Relaxed structures: amorphous Co78Zr15B7

A learned potential made each cell by melting and quenching, and DFT then relaxed it at 0 K.

A cell of the glass, with its volume free (B7Co77Zr15), relaxed in r2SCAN:
99
Lattice="10.6373 0 0 0 10.6373 0 0 0 10.6373" pbc="T T T"
Co 3.475 2.977 0.21
Co 6.943 4.6 0.243
Co 9.893 7.469 0.339
Co 9.513 10.081 0.343
Co 1.738 7.263 0.565
Zr 5.327 9.731 0.604
Co 7.735 8.689 0.799
Zr 6.075 2.223 0.86
Co 2.611 9.406 0.871
Co 9.07 1.624 1.147
Co 4.8 4.676 1.277
B 7.473 0.153 1.383
Co 0.758 0.389 1.523
B 8.3 3.457 1.513
Co 2.152 4.761 1.545
Co 3.489 0.945 1.646
Co 1.641 2.455 1.595
Co 10.402 3.775 1.622
Co 8.858 5.519 1.68
Co 6.738 6.523 1.774
Zr 4.06 7.046 1.775
Co 0.306 8.795 1.799
Co 0.515 6.288 2.337
Co 6.752 4.172 2.622
B 2.309 10.239 2.819
Co 8.962 10.293 2.786
Co 4.158 9.389 2.863
Co 5.74 0.635 2.974
Co 7.787 1.755 2.976
Co 9.232 7.609 3.004
Co 2.115 8.14 3.044
Co 10.358 1.829 3.278
Zr 4.003 3.218 3.262
Zr 6.73 8.603 3.36
Co 8.938 3.726 3.638
Co 1.16 3.809 3.646
B 3.831 0.57 3.653
Co 2.406 5.899 3.737
Co 1.987 1.389 3.804
Co 5.312 5.678 3.776
Co 0.437 10.03 3.766
Co 7.668 5.9 4.016
Co 10.192 5.537 4.327
Co 6.647 2.867 4.6
Co 4.039 7.644 4.574
Co 7.093 0.224 4.926
Co 2.668 9.839 4.941
Co 9.065 9.393 4.991
Co 4.973 9.918 5.031
Co 8.937 1.593 5.145
Co 4.687 1.564 5.27
Zr 0.901 7.836 5.257
Co 3.646 4.952 5.397
Co 8.902 7.121 5.58
Co 2.467 2.786 5.722
Co 0.013 3.138 5.653
Co 1.371 5.114 5.894
Co 6.72 8.608 5.99
Zr 0.592 0.451 6.144
Co 5.574 6.42 6.093
Zr 8.35 4.396 6.357
B 10.307 6 6.529
Co 3.014 6.834 6.538
Co 7.112 1.831 6.712
Zr 5.33 3.724 6.752
B 7.384 6.76 6.881
Co 4.175 8.764 6.858
Co 3.289 0.951 7.05
Co 8.348 10.301 7.049
Co 5.789 0.047 7.12
B 8.342 8.241 7.165
Co 10.29 8.658 7.294
Co 9.234 2.071 7.63
Co 2.007 9.254 7.572
Co 0.051 4.444 7.782
Co 0.881 2.262 7.935
Zr 2.741 3.944 8.086
Co 9.069 6.474 8.108
Co 4.356 6.189 8.242
Co 6.757 5.459 8.397
Zr 1.196 6.801 8.465
Co 10.254 0.047 8.602
Zr 6.318 8.21 8.587
Co 6.878 3.032 8.693
Co 4.339 10.089 8.808
Co 4.814 1.762 9.044
Co 8.94 8.675 9.178
Zr 7.614 0.566 9.402
Co 5.029 4.15 9.551
Co 3.458 8.047 9.591
Zr 2.269 0.76 9.657
Zr 9.051 3.901 9.704
Co 0.81 9.076 9.802
Co 10.519 1.72 10.11
Co 1.262 3.507 10.095
Co 3.149 5.561 10.245
Co 7.935 6.617 10.241
Co 5.511 6.448 10.318
Co 0.322 5.49 10.597

A cell of the glass, with its volume free (B7Co79Zr15), relaxed in r2SCAN:
101
Lattice="10.7069 0 0 0 10.7069 0 0 0 10.7069" pbc="T T T"
Co 7.549 1.292 0.204
Zr 8.603 8.231 0.255
Co 4.928 1.865 0.396
Co 8.291 5.411 0.374
Zr 2.063 2.438 0.623
Co 2.041 5.203 0.635
Co 9.351 2.857 0.671
Zr 5.899 9.928 0.734
B 4.794 7.322 0.849
Co 0.275 8.742 0.932
Co 6.881 3.415 0.955
Co 10.681 4.585 1.076
Zr 10.102 0.455 1.36
Co 1.957 10.135 1.703
Co 10.122 6.635 1.83
Co 6.175 5.499 1.929
Co 3.809 8.819 1.889
Co 3.65 6.216 1.996
Co 3.879 0.699 2.178
Co 6.131 1.442 2.379
Co 4.255 3.285 2.44
Co 8.749 4.457 2.455
Co 6.059 7.842 2.451
Co 7.75 10.374 2.6
Co 2.115 4.297 2.735
Co 9.292 8.788 2.664
Co 8.421 2.048 2.77
Co 0.058 2.96 2.842
Co 8.073 6.616 2.848
Co 1.747 1.383 2.992
Zr 1.527 7.529 3.089
B 4.637 5.238 3.366
Co 5.342 9.936 3.443
Co 0.418 9.818 3.562
Co 0.085 5.21 3.698
Zr 6.611 3.614 3.861
Co 4.113 7.579 3.934
B 9.282 3.601 4.205
Co 4.541 1.656 4.342
Co 7.526 8.409 4.278
Co 6.195 6.242 4.389
Co 9.867 7.431 4.39
Co 2.772 5.738 4.457
Zr 2.86 10.165 4.624
Zr 10.217 1.264 4.838
Zr 7.126 0.606 4.973
Co 8.572 5.505 4.998
Zr 2.25 2.942 5.071
Co 4.471 4.218 5.073
Co 9.253 9.586 5.142
Co 5.559 8.562 5.29
Co 0.656 6.365 5.723
Co 8.245 2.994 5.843
Co 10.594 4.008 5.782
Co 2.694 7.676 5.996
Co 0.704 9.001 5.978
Co 4.888 10.607 6.088
Co 4.624 6.388 6.159
Co 5.771 2.301 6.39
Co 6.53 4.81 6.357
Co 7.228 7.098 6.556
Co 2.357 5.221 6.72
Co 1.128 0.675 6.797
Co 7.519 9.458 6.83
Co 3.338 1.38 6.909
Co 9.619 7.575 6.897
Co 8.659 4.86 7.318
Co 9.705 10.434 7.31
Co 4.969 8.514 7.396
Co 10.15 2.427 7.492
Co 7.916 1.338 7.618
B 7.108 3.269 7.619
Co 1.679 3.101 7.737
Zr 4.412 4.009 7.726
Co 0.12 5.157 7.888
Co 1.153 7.259 8.002
Zr 2.63 9.611 8.037
Co 3.449 6.805 8.249
Co 5.757 6.448 8.306
B 8.786 8.722 8.372
Zr 5.558 0.242 8.516
Co 8.432 6.688 8.841
Co 6.81 8.485 8.883
Co 1.396 1.058 9.119
Co 2.147 5.042 9.134
Co 3.586 1.959 9.189
Co 6.975 4.784 9.152
Co 10.703 9.129 9.151
Co 6.113 2.598 9.281
Co 8.487 3.048 9.26
B 9.316 4.895 9.397
Co 8.154 10.357 9.365
Co 9.858 1.15 9.491
Co 0.223 3.499 9.623
Co 4.641 8.378 9.762
Co 10.67 6.323 10.082
B 1.308 10.118 10.393
Co 3.381 10.582 10.518
Co 6.449 6.855 10.59
Zr 2.315 7.692 10.562
Zr 4.604 4.774 10.662

A cell of the glass, with its volume free (B7Co77Zr15), relaxed in r2SCAN:
99
Lattice="10.6346 0 0 0 10.6346 0 0 0 10.6346" pbc="T T T"
Co 8.457 8.934 0.132
Co 6.313 10.288 0.068
Zr 6.345 4.792 0.194
Co 9.181 4.973 0.297
Zr 1.184 4.366 0.381
Co 4.154 6.354 0.366
Co 5.108 2.41 0.579
Co 0.009 10.123 0.576
B 6.901 1.451 0.808
Co 8.305 2.834 0.774
Co 3.806 0.337 1.085
B 3.067 2.565 1.084
Co 2.077 6.546 1.211
Co 8.209 6.835 1.213
Co 10.338 1.767 1.306
Co 8.359 0.214 1.555
Co 4.604 8.795 1.591
Co 3.63 4.464 1.761
Co 6.001 6.722 1.98
Co 7.019 8.861 1.971
Co 1.792 0.951 2.146
Co 10.418 6.285 2.184
Co 9.582 8.707 2.235
Zr 1.719 8.812 2.233
Co 5.897 0.322 2.331
Co 10.114 3.869 2.342
Co 6.386 2.733 2.446
Co 7.94 4.649 2.619
Co 1.713 3.153 2.726
Co 3.738 6.807 2.833
Co 4.126 2.26 2.893
Co 8.521 1.923 3.105
Co 10.294 0.169 3.161
Co 1.78 5.575 3.445
Co 3.703 10.456 3.4
Zr 5.519 4.971 3.728
B 3.188 3.972 3.8
Co 8.071 10.019 3.759
Zr 8.258 7.172 3.855
Zr 5.316 8.436 4.135
Co 0.025 2.39 4.239
B 8.971 3.598 4.155
Co 10.188 5.183 4.33
Co 0.325 7.525 4.264
Co 1.51 10.16 4.436
Co 2.434 1.664 4.46
Co 2.613 7.945 4.637
Co 7.094 3.035 4.706
Zr 6.175 0.688 4.89
Co 3.489 5.697 5.156
Co 10.017 9.403 5.161
Co 7.8 5.04 5.278
Co 1.709 3.734 5.446
Co 8.866 1.116 5.483
Zr 4.321 2.934 5.723
Co 3.558 10.287 5.724
Co 6.596 7.057 5.956
Co 7.889 9.096 5.988
Co 9.185 6.608 6.251
Zr 1.118 6.134 6.533
Co 1.303 8.946 6.518
Zr 0.912 1.132 6.618
Zr 9.656 3.787 6.587
Co 5.427 5.176 6.572
Co 5.709 9.306 6.674
Co 6.949 2.791 6.956
Zr 3.712 7.66 7.045
Co 7.249 0.399 7.437
Co 5.058 1.049 7.375
Co 3.261 4.671 7.444
Co 9.572 10.26 7.389
B 7.926 7.513 7.487
Co 7.441 5.405 7.659
Co 9.007 1.784 7.929
Co 2.971 2.33 7.863
Co 9.9 8.003 7.929
Co 3.017 10.482 7.902
Co 1.211 3.802 8.29
Co 6.042 7.433 8.264
B 1.445 7.849 8.281
Co 5.259 3.396 8.454
Co 7.714 9.151 8.648
Co 10.07 5.397 8.689
Co 0.945 9.683 8.792
Co 5.205 9.753 8.813
Co 4.72 5.757 8.893
Co 8.032 3.788 9.049
Co 2.325 6.182 9.167
B 9.738 9.635 9.346
Co 6.755 1.82 9.353
Co 8.164 6.717 9.436
Co 4.227 1.178 9.548
Co 10.079 2.934 9.614
Co 3.458 3.798 9.904
Co 8.791 0.721 9.979
Zr 1.599 1.266 9.995
Zr 3.121 8.706 10.054
Zr 0.055 7.458 10.368
Co 6.162 7.86 10.501

A cell of the glass, with its volume free (B7Co79Zr15), relaxed in r2SCAN:
101
Lattice="10.6965 0 0 0 10.6965 0 0 0 10.6965" pbc="T T T"
Co 8.322 3.322 0.137
Co 7.547 0.732 0.249
Co 0.878 0.42 0.452
Co 3.021 1.864 0.458
Co 4.666 8.683 0.464
Co 9.447 10.015 0.525
Co 7.785 6.03 0.58
Zr 0.658 3.44 0.705
Co 5.829 2.097 0.916
Co 4.186 3.832 0.897
Co 5.008 5.997 0.858
Zr 1.392 8.214 0.894
Co 2.603 5.594 1.286
Co 10.048 6.54 1.309
Co 6.429 7.592 1.89
Co 8.665 8.333 1.86
Co 9.342 4.359 2.02
Zr 3.201 10.495 1.952
Zr 9.142 1.636 2.253
Zr 6.716 4.193 2.255
Co 3.822 7.436 2.29
Zr 6.41 10.298 2.267
Co 1.211 1.486 2.405
Co 0.105 9.928 2.401
Co 2.546 3.458 2.594
Co 0.725 5.486 2.707
Co 4.667 2.237 3.066
Co 4.341 4.81 3.064
Co 8.213 6.252 3.127
Co 2.309 8.625 3.645
Co 8.774 10.1 3.648
Co 6.916 1.816 3.718
B 2.652 1.77 3.832
Co 5.615 6.508 3.83
B 9.815 5.261 3.95
Co 4.901 8.861 3.997
Co 7.343 8.286 4.128
Co 8.449 3.718 4.231
Zr 10.26 7.802 4.213
Co 3.999 0.313 4.318
Zr 0.557 3.211 4.345
Zr 2.524 6.03 4.339
B 7.167 5.279 4.494
Zr 1.016 0.011 4.643
Co 5.836 3.816 4.816
Co 3.421 3.404 4.926
Co 6.524 10.664 4.958
Co 9.113 1.228 5.088
B 2.968 9.344 5.435
Co 0.38 5.63 5.58
Co 8.769 5.792 5.631
Co 4.011 7.592 5.737
B 7.444 4.304 6.012
Co 2.651 1.542 6.125
Co 5.103 1.776 6.125
Co 4.33 5.198 6.149
Co 6.423 6.26 6.086
B 8.081 7.598 6.07
Co 1.481 8.147 6.092
Co 6.15 8.594 6.116
Co 8.409 9.611 6.06
Co 7.359 2.242 6.158
Co 4.474 10.146 6.408
Co 9.424 3.527 6.498
Co 0.282 1.628 6.611
Co 1.247 3.699 6.935
Co 10.488 9.837 6.907
Co 9.87 7.61 6.999
Co 5.89 3.842 7.349
Co 2.011 10.333 7.316
Co 6.654 10.667 7.293
Co 3.554 3.337 7.427
Co 9.053 1.02 7.535
Zr 2.309 6.005 7.594
Co 10.37 5.517 7.845
Co 5.104 7.065 7.81
Co 3.376 8.577 7.835
Co 7.394 8.15 7.992
Co 4.16 0.765 8.248
Zr 7.771 5.395 8.291
Co 1.193 8.177 8.624
Co 9.906 3.172 8.702
Co 5.4 9.323 8.828
Zr 1.684 1.806 8.905
Zr 6.966 2.021 8.859
Co 4.635 5.146 8.912
B 0.829 4.325 9.004
Co 8.277 10.163 8.987
Co 0.189 10.165 9.171
Co 4.522 2.731 9.487
Zr 9.445 7.736 9.674
Co 2.698 4.326 9.827
Co 2.847 9.903 9.812
Co 3.425 7.104 9.895
Co 6.127 7.064 9.874
Co 9.637 1.327 9.977
Co 9.666 5.077 10.138
Co 1.045 6.105 10.1
Co 6.248 4.319 10.255
Co 5.039 0.26 10.442
Co 7.176 8.952 10.677
